Relaxed structures: amorphous Zn69In17W14 oxide

A learned potential made each cell by melting and quenching, and DFT then relaxed it at 0 K.

A cell of the glass, with its volume free (In8O60W6Zn30), relaxed in r2SCAN+rVV10:
104
Lattice="10.9558 0 0 0 10.9558 0 0 0 10.9558" pbc="T T T"
O 0.119 7.246 0.074
O 0.585 10.683 0.204
Zn 0.015 3.604 0.341
O 5.773 0.398 0.35
Zn 7.68 0.287 0.512
Zn 7.951 4.811 0.506
O 3.603 6.073 0.57
W 1.786 6.593 0.585
O 1.535 2.431 0.792
O 6.056 5.011 0.802
O 4.738 8.875 0.91
Zn 5.357 3.221 1.266
O 9.177 1.237 1.386
O 9.522 4.105 1.429
In 8.073 7.89 1.429
Zn 1.642 0.624 1.527
O 2.029 7.995 1.713
O 1.249 5.363 1.85
O 8.526 9.834 2.021
Zn 5.145 0.751 2.154
Zn 2.262 3.5 2.154
Zn 3.382 9.191 2.224
In 4.916 5.98 2.338
O 3.231 0.173 2.511
O 6.455 2.338 2.523
Zn 8.335 2.822 2.553
O 4.027 3.818 2.691
O 6.469 7.489 2.733
W 9.594 0.104 2.988
O 0.279 0.914 3
O 9.189 6.829 3.024
In 10.485 5.012 3.122
O 1.083 3.637 3.753
O 3.531 6.492 3.877
O 8.835 4.069 4.013
Zn 7.712 5.967 4.032
Zn 6.163 8.831 3.987
O 4.225 9.185 4.021
O 8.563 1.029 4.082
O 5.983 5.145 4.057
O 10.184 9.701 4.073
O 5.114 0.764 4.179
Zn 10.405 7.808 4.171
In 5.236 3.138 4.343
Zn 2.402 4.945 4.372
O 0.666 6.243 4.469
Zn 0.78 2.049 4.665
Zn 2.695 7.961 4.808
W 3.489 10.906 4.812
O 1.918 9.816 4.887
O 2.661 1.504 5.004
Zn 6.942 0.728 5.318
Zn 4.783 5.971 5.414
O 6.863 9.793 5.4
O 3.805 4.222 5.613
O 6.661 2.557 5.745
Zn 8.099 3.861 5.757
O 7.844 5.867 6.045
O 0.007 1.18 6.113
O 10.514 8.048 6.156
In 0.106 10.077 6.252
O 4.072 10.561 6.515
In 0.654 6.146 6.559
O 2.377 7.224 6.568
O 5.148 7.371 6.712
Zn 9 7.166 6.835
Zn 5.695 9.284 6.842
O 1.055 4.092 7.084
O 8.988 10.39 7.145
Zn 3.097 3.685 7.334
O 8.839 3.063 7.474
Zn 10.817 2.336 7.554
Zn 6.614 6.466 7.614
Zn 2.801 0.232 8.036
O 1.261 10.104 8.012
O 10.175 6.015 8.138
O 7.781 7.99 8.073
In 3.53 7.076 8.238
O 6.204 1.891 8.484
O 3.027 2.075 8.461
O 6.646 4.764 8.512
O 3.846 5.085 8.532
O 6.404 10.118 8.499
W 7.422 3.155 8.628
W 8.283 9.796 8.643
Zn 0.27 4.561 8.846
O 5.141 7.858 9.396
O 9.772 8.918 9.365
O 10.87 2.609 9.471
O 4.019 10.482 9.578
O 8.622 0.37 9.686
Zn 4.74 1.434 9.695
Zn 9.634 6.959 9.715
O 2.256 7.62 9.797
In 0.87 9.168 9.833
Zn 2.428 3.054 10.076
Zn 4.745 4.986 10.206
O 7.975 3.145 10.309
O 1.401 4.839 10.338
W 5.377 9.401 10.291
Zn 10.297 1.055 10.524
O 4.325 3.044 10.67
O 7.227 9.217 10.682
O 8.232 6.572 10.87

A cell of the glass, with its volume free (In6O56W6Zn29), relaxed in r2SCAN+rVV10:
97
Lattice="10.6693 0 0 0 10.6693 0 0 0 10.6693" pbc="T T T"
O 1.9 1.774 0.228
O 5.378 3.899 0.165
W 7.122 7.923 0.201
Zn 3.402 3.619 0.397
Zn 5.696 0.486 0.591
O 7.598 6.193 0.565
O 1.694 9.097 0.575
O 2.528 6.465 0.678
O 9.937 0.529 0.816
Zn 2.544 0.078 1.014
O 6.957 1.876 1.113
Zn 10.495 9.404 1.118
Zn 9.567 6.384 1.223
O 8.922 8.327 1.263
W 0.416 2.328 1.391
O 1.167 3.886 1.739
O 6.435 8.5 1.845
O 4.277 0.339 1.881
Zn 8.404 1.066 2.013
Zn 5.966 3.424 1.964
W 2.223 7.457 2.12
O 3.973 3.416 2.264
O 1.406 0.909 2.542
O 0.598 8.161 2.649
O 9.8 2.429 2.746
O 3.572 8.454 2.65
O 9.85 5.713 2.942
Zn 5.153 9.528 2.86
Zn 8.095 8.836 2.977
O 2.325 6.126 3.343
In 3.405 1.718 3.357
O 8.418 10.621 3.535
O 6.75 3.99 3.589
Zn 0.672 4.649 3.674
Zn 3.383 4.582 3.725
O 2.015 3.233 4.197
In 8.221 5.305 4.164
Zn 1.099 10.577 4.217
O 5.428 1.876 4.303
Zn 10.284 7.568 4.298
O 8.273 7.442 4.373
O 5.924 9.557 4.623
Zn 9.452 2.227 4.653
O 2.925 0.437 4.948
Zn 7.187 0.376 5.005
O 9.854 4.162 5.132
O 4.44 4.293 5.302
O 0.494 9.09 5.312
W 5.922 3.271 5.402
O 0.576 6.274 5.382
O 0.171 1.205 5.48
Zn 4.177 9.762 5.499
O 7.762 2.144 5.629
Zn 7.2 8.361 5.665
Zn 1.76 2.267 5.853
O 7.107 4.686 5.927
O 3.566 8.096 6.15
O 8.255 9.947 6.523
O 1.578 4.084 6.739
W 10.588 4.948 6.744
In 1.602 7.734 6.652
In 10.304 10.392 6.862
O 5.541 2.504 7.048
O 9.11 6.122 7.225
O 5.356 10.495 7.196
O 6.538 7.751 7.333
O 3.004 2.168 7.453
Zn 8.072 2.749 7.479
Zn 7.154 5.823 7.492
Zn 3.352 4.311 7.645
O 9.855 3.606 7.816
O 4.888 5.394 7.945
O 0.822 6.119 7.899
In 4.567 7.47 7.916
W 4.29 1.021 8.089
O 0.309 8.808 8.092
In 7.214 9.884 8.313
O 0.308 0.966 8.443
Zn 9.824 7.321 8.711
O 2.715 7.523 8.734
O 3.138 10.493 8.72
O 7.818 1.296 8.814
O 7.497 4.262 8.913
Zn 1.397 2.437 8.978
Zn 1.818 9.131 9.32
O 8.287 8.308 9.418
O 2.421 4.063 9.461
O 4.977 1.566 9.635
Zn 9.309 4.511 9.629
Zn 9.532 1.135 9.683
Zn 5.772 5.305 9.717
Zn 1.718 5.933 9.651
Zn 6.767 2.688 9.951
O 5.654 7.248 9.951
O 10.343 6.045 10.194
O 6.415 9.743 10.235
O 10.054 2.933 10.61

A cell of the glass, with its volume free (In8O59W6Zn29), relaxed in r2SCAN+rVV10:
102
Lattice="10.6861 0 0 0 10.6861 0 0 0 10.6861" pbc="T T T"
Zn 4.727 5.423 0.236
O 6.628 5.766 0.222
O 1.906 9.818 0.214
O 4.57 8.613 0.35
Zn 2.522 3.096 0.382
O 9.303 4.239 0.405
Zn 0.278 0.262 0.563
Zn 0.127 5.484 0.644
O 6.761 0.144 0.919
O 9.908 7.228 0.874
O 2.376 7.351 1.081
Zn 8.112 6.388 1.312
Zn 5.326 1.448 1.595
Zn 7.987 3.299 1.603
Zn 5.186 7.862 2
O 9.839 10.313 2.036
O 4.198 5.95 2.085
O 3.238 3.176 2.163
O 7.101 7.843 2.319
Zn 10.37 8.45 2.328
In 7.818 9.815 2.331
O 1.226 5.298 2.362
O 1.47 0.959 2.503
O 6.237 2.937 2.617
W 2.367 6.554 2.816
O 8.504 5.386 2.983
O 8.952 2.409 3.142
O 4.192 0.928 3.173
In 4.967 4.395 3.321
O 1.283 7.931 3.319
Zn 10.323 1.05 3.371
W 2.611 1.967 3.444
O 4.379 8.423 3.64
O 9.213 8.47 4.026
O 7.166 0.021 4.073
O 1.122 3.018 4.101
Zn 7.163 2.04 4.196
In 9.722 4.09 4.151
In 7.698 6.891 4.221
Zn 5.072 10.168 4.21
O 2.99 6.039 4.445
O 3.61 3.451 4.622
O 5.902 5.721 4.651
O 0.166 5.592 5.046
Zn 0.019 7.557 4.964
Zn 4.648 7.221 5.116
O 10.597 0.4 5.152
Zn 8.849 10.141 5.222
O 2.735 1.213 5.301
Zn 1.875 4.639 5.43
O 7.894 3.747 5.519
O 5.632 2.153 5.618
Zn 1.624 10.249 5.798
O 6.78 8.044 5.871
O 8.734 6.639 6.127
O 4.978 10.33 6.083
O 10.162 3.192 6.237
O 1.103 8.517 6.164
O 8.107 1.13 6.327
Zn 0.894 1.906 6.302
W 4.058 2.633 6.379
Zn 6.445 4.822 6.358
O 2.225 3.268 6.92
O 4.106 7.33 6.943
Zn 6.34 0.547 6.988
O 4.58 4.252 7.048
W 8.573 2.712 7.099
O 8.796 9.408 7.147
In 10.244 5.67 7.193
O 1.601 5.754 7.268
Zn 2.218 7.585 7.322
W 7.81 7.859 7.405
Zn 4.734 9.102 7.395
O 1.219 0.431 7.665
O 4.038 1.644 7.913
O 6.995 3.209 7.903
O 6.885 5.949 7.905
Zn 10.117 10.579 8.139
O 9.345 4.241 8.346
Zn 5.238 6.697 8.468
O 9.207 7.146 8.533
O 6.439 8.431 8.517
O 9.321 1.738 8.597
In 2.757 4.738 8.614
O 6.398 0.536 8.879
O 3.533 9.459 8.859
In 2.609 0.709 9.236
O 1.349 7.817 9.221
Zn 5.435 2.277 9.546
In 7.655 4.581 9.566
O 3.692 6.548 9.565
Zn 10.458 3.147 9.775
Zn 10.107 8.227 9.868
Zn 7.971 0.854 10.02
O 4.108 3.813 9.971
O 9.626 10.11 9.969
O 1.308 4.478 10.148
Zn 5.469 10.119 10.201
W 2.786 8.359 10.277
O 1.147 1.803 10.383
O 7.141 2.71 10.558
O 4.2 1.102 10.661

A cell of the glass, with its volume free (In6O56W6Zn29), relaxed in r2SCAN+rVV10:
97
Lattice="10.7381 0 0 0 10.7381 0 0 0 10.7381" pbc="T T T"
Zn 0.025 3.986 0.338
O 2.783 0.355 0.434
O 3.67 5.793 0.374
Zn 1.708 6.318 0.44
O 10.502 2.113 0.815
Zn 0.876 0.451 0.853
Zn 8.75 7.601 1.013
O 6.698 3.828 1.091
Zn 3.471 9.436 1.109
O 5.829 1.076 1.201
O 7.34 6.285 1.334
O 8.203 9.457 1.325
Zn 6.429 10.007 1.306
Zn 3.967 1.715 1.402
O 2.491 7.956 1.641
O 0.984 4.91 1.804
Zn 7.03 2.138 2.235
Zn 3.679 6.518 2.191
O 10.231 7.443 2.213
Zn 9.796 2.578 2.617
W 6.824 5.059 2.608
O 4.892 9.666 2.582
O 0.621 10.306 2.583
Zn 9.363 10.25 2.623
Zn 10.079 5.657 2.719
O 8.74 4.249 2.799
O 3.165 2.187 3.042
O 5.213 5.799 3.019
O 8.48 1.207 3.095
In 1.147 8.198 3.271
In 1.905 4.127 3.529
O 6.289 3.402 3.58
O 2.449 6.263 3.78
O 0.529 2.597 3.889
In 1.671 0.784 3.958
O 7.561 5.99 4.136
O 2.799 9.514 4.144
O 9.432 9.376 4.341
W 4.586 10.007 4.351
O 5.919 0.624 4.451
In 4.709 2.506 4.632
O 10.497 5.298 4.642
Zn 7.798 1.239 4.948
Zn 8.627 4.555 4.991
O 3.357 4.018 5.099
Zn 3.745 6.032 5.198
O 5.342 8.632 5.153
Zn 6.732 7.219 5.338
O 0.474 7.775 5.294
O 3.616 0.742 5.362
O 8.691 2.777 5.707
O 0.626 0.558 5.767
Zn 10.628 2.393 5.912
W 0.63 6.11 6.112
W 9.385 9.343 6.122
O 5.398 6.021 6.199
O 8.39 0.036 6.436
O 5.63 3.187 6.47
O 0.891 4.113 6.515
O 8.153 8.005 6.476
O 2.355 6.265 6.655
Zn 2.213 0.654 6.844
O 7.719 5.035 6.913
Zn 2.891 3.911 6.993
W 5.964 4.682 7.399
O 10.272 6.331 7.463
O 10.553 9.218 7.485
Zn 8.413 3.149 7.652
O 2.376 2.267 7.949
O 5.877 8.765 7.905
O 10.046 2.357 8.13
O 4.23 4.703 8.281
Zn 7.412 7.535 8.307
O 2.797 10.193 8.284
Zn 0.769 3.495 8.419
O 4.987 0.52 8.801
O 6.852 3.468 8.816
W 4.608 9.444 8.911
O 6.32 6.049 8.984
In 1.205 9.039 9.036
O 3.421 8.003 9.05
Zn 3.15 1.314 9.41
Zn 9.96 6.447 9.386
Zn 4.481 6.456 9.502
O 8.595 7.918 9.735
Zn 9.735 1.499 9.795
O 1.457 4.509 9.823
O 7.948 0.777 9.86
In 6.205 1.863 9.979
Zn 3.296 4.16 10.114
O 0.691 7.414 10.059
Zn 8.788 9.8 10.104
O 10.702 10.428 10.053
O 9.304 4.857 10.163
Zn 7.412 4.915 10.31
O 4.247 2.611 10.448
O 5.164 9.215 10.641

A cell of the glass, with its volume free (In8O60W6Zn30), relaxed in r2SCAN+rVV10:
104
Lattice="10.8725 0 0 0 10.8725 0 0 0 10.8725" pbc="T T T"
O 6.695 4.601 0.074
Zn 5.264 3.186 0.42
O 3.537 4.306 0.375
Zn 3.23 6.258 0.459
O 1.211 1.899 0.626
Zn 5.206 8.642 0.718
O 7.369 2.165 0.924
Zn 8.302 8.302 0.853
O 3.622 0.684 1.022
O 8.926 10.445 1.024
Zn 6.95 0.272 1.116
O 10.61 5.1 1.233
O 1.174 9.734 1.215
Zn 9.21 1.632 1.413
Zn 7.133 3.839 2.005
O 6.652 8.399 2.022
W 2.676 10.415 1.954
Zn 10.301 9.599 2.135
O 9.608 7.624 2.21
O 4.157 6.152 2.326
O 3.773 9.011 2.309
Zn 1.165 2.461 2.429
Zn 3.681 4.203 2.411
O 5.282 3.103 2.488
W 10.635 6.192 2.617
Zn 5.956 6.697 2.756
O 7.439 5.542 2.93
O 1.39 6.8 2.934
O 10.274 1.878 2.955
O 7.134 0.406 3.139
O 2.103 3.745 3.363
O 2.147 0.318 3.48
In 6.214 9.44 3.804
In 3.361 7.252 3.91
O 7.788 3.287 3.954
O 9.958 5.204 3.97
O 10.203 9.742 4.052
Zn 8.828 0.292 4.161
In 5.918 1.913 4.171
In 9.898 3.138 4.598
O 5.388 7.656 4.575
O 4.889 10.764 4.676
W 7.602 5.124 4.798
Zn 1.02 9.897 4.901
O 7.969 6.86 5.208
O 7.799 9.526 5.239
O 4.166 2.491 5.326
O 2.264 8.429 5.251
In 2.577 3.857 5.435
O 5.952 4.9 5.378
Zn 3.356 0.732 5.495
O 2.993 5.88 5.46
O 9.431 1.386 5.624
O 10.731 7.579 5.664
O 0.661 3.277 5.952
W 9.311 8.672 6.008
O 8.681 4.368 6.145
O 6.57 1.375 6.228
O 1.708 0.2 6.269
Zn 6.469 7.526 6.523
Zn 0.317 1.41 6.648
Zn 5.624 10.498 6.568
W 1.742 7.288 6.753
O 10.069 10.003 6.833
Zn 4.556 5.654 6.904
O 0.95 5.78 7.258
In 8.323 1.463 7.417
O 8.491 7.947 7.449
In 5.204 2.442 7.525
O 3.736 3.996 7.514
O 4.228 0.527 7.624
O 3.391 7.134 7.597
O 5.703 8.919 7.647
Zn 10.7 4.216 7.663
Zn 7.818 4.891 7.9
O 6.241 6.024 7.884
O 1.208 8.518 7.91
O 10.198 2.249 8.113
Zn 2.33 10.733 8.108
O 7.195 3.064 8.303
O 1.974 1.758 8.752
Zn 4.151 8.377 8.84
O 8.008 0.024 8.851
O 9.464 5.325 8.92
Zn 9.146 7.214 9.153
Zn 6.863 9.391 9.15
In 2.982 3.549 9.408
O 0.919 3.879 9.478
O 0.248 0.138 9.603
O 2.974 9.709 9.647
O 4.72 2.282 9.678
Zn 4.325 0.382 9.865
W 0.406 1.923 9.865
Zn 6.225 6.183 9.942
Zn 9.418 10.176 9.879
Zn 7.841 3.18 10.131
O 7.447 7.744 10.103
Zn 1.217 8.636 10.08
Zn 0.238 5.54 10.199
O 10.104 8.422 10.284
O 4.644 7.269 10.405
O 9.654 2.527 10.584
O 1.598 6.809 10.57
O 5.822 10.251 10.712

A cell of the glass, with its volume free (In8O60W6Zn30), relaxed in r2SCAN+rVV10:
104
Lattice="10.8772 0 0 0 10.8772 0 0 0 10.8772" pbc="T T T"
In 4.664 9.3 0.13
O 6.245 7.631 0.316
Zn 10.78 7.433 0.472
O 2.97 10.77 0.464
W 2.437 1.716 0.633
Zn 0.282 4.614 0.645
O 1.931 3.586 0.67
Zn 7.765 3.524 0.912
O 0.138 9.302 0.87
O 8.194 9.311 0.895
O 3.057 8.103 0.998
Zn 8.097 0.418 1.093
Zn 5.231 1.384 1.349
O 9.743 3.251 1.251
O 4.314 5.374 1.32
O 5.643 10.362 1.586
O 7.03 1.937 1.735
Zn 1.959 9.645 1.786
O 10.662 6.031 1.895
In 7.765 7.214 1.907
O 7.643 5.11 2.108
O 1.398 1.211 2.218
Zn 3.294 6.73 2.311
O 3.743 2.16 2.352
Zn 10.532 1.964 2.555
Zn 10.043 9.678 2.554
Zn 3.969 4.005 2.656
O 9.221 0.529 2.788
Zn 9.529 4.741 2.854
O 9.169 8.041 3.293
O 2.338 5.087 3.376
Zn 0.158 7.201 3.357
O 6.389 7.656 3.416
O 0.887 8.966 3.375
In 5.165 9.311 3.357
O 3.341 10.255 3.436
Zn 7.581 1.143 3.756
Zn 2.772 1.217 3.805
O 0.04 3.584 3.755
Zn 6.966 4.546 3.834
O 3.654 7.59 3.994
O 5.096 4.493 4.218
Zn 7.743 8.678 4.458
O 6.728 10.38 4.53
O 8.704 4.954 4.673
O 7.216 2.723 4.812
W 1.379 4.332 4.777
In 2.334 9.038 4.809
O 2.277 2.796 4.895
Zn 4.321 6.106 4.946
O 0.609 6.285 4.97
O 1.523 0.295 5.249
O 4.819 1.17 5.305
O 9.724 1.501 5.479
Zn 5.341 3.007 5.457
O 2.894 4.947 6.033
In 9.647 6.252 5.979
O 4.876 9.132 5.951
O 8.074 7.696 6.095
W 0.045 0.409 6.232
In 8.785 3.303 6.169
O 0.093 4.236 6.414
O 10.253 9.588 6.407
W 5.494 10.751 6.376
O 4.913 6.374 6.827
O 2.242 8.901 6.821
Zn 6.756 6.591 7.033
Zn 8.489 9.159 7.221
O 7.174 10.662 7.175
O 5.13 3.693 7.297
O 8.017 5.069 7.345
Zn 3.851 7.888 7.428
Zn 0.583 8.334 7.714
O 4.403 0.19 7.764
O 0.405 0.989 7.828
W 3.687 4.834 7.771
O 8.023 2.399 7.931
O 10.331 6.772 7.923
O 2.538 6.403 8.105
In 0.775 5.125 8.31
O 2.432 3.721 8.403
Zn 6.706 3.671 8.453
Zn 2.786 10.219 8.463
Zn 7.9 0.722 8.8
O 7.254 7.368 8.796
O 9.08 9.335 9.069
O 3.905 8.678 9.203
O 1.213 9.364 9.224
In 8.701 5.693 9.275
O 4.462 5.252 9.427
O 10.25 4.271 9.606
O 6.528 10.046 9.751
Zn 2.303 7.785 10.002
W 7.675 8.688 10.095
Zn 10.146 2.443 10.191
O 7.121 4.486 10.182
Zn 10.798 10.48 10.186
O 9.104 0.833 10.301
O 0.979 1.42 10.394
O 1.273 6.147 10.4
O 4.03 2.12 10.71
Zn 2.981 5.027 10.795
O 8.897 7.078 10.829
Zn 5.737 5.765 10.865
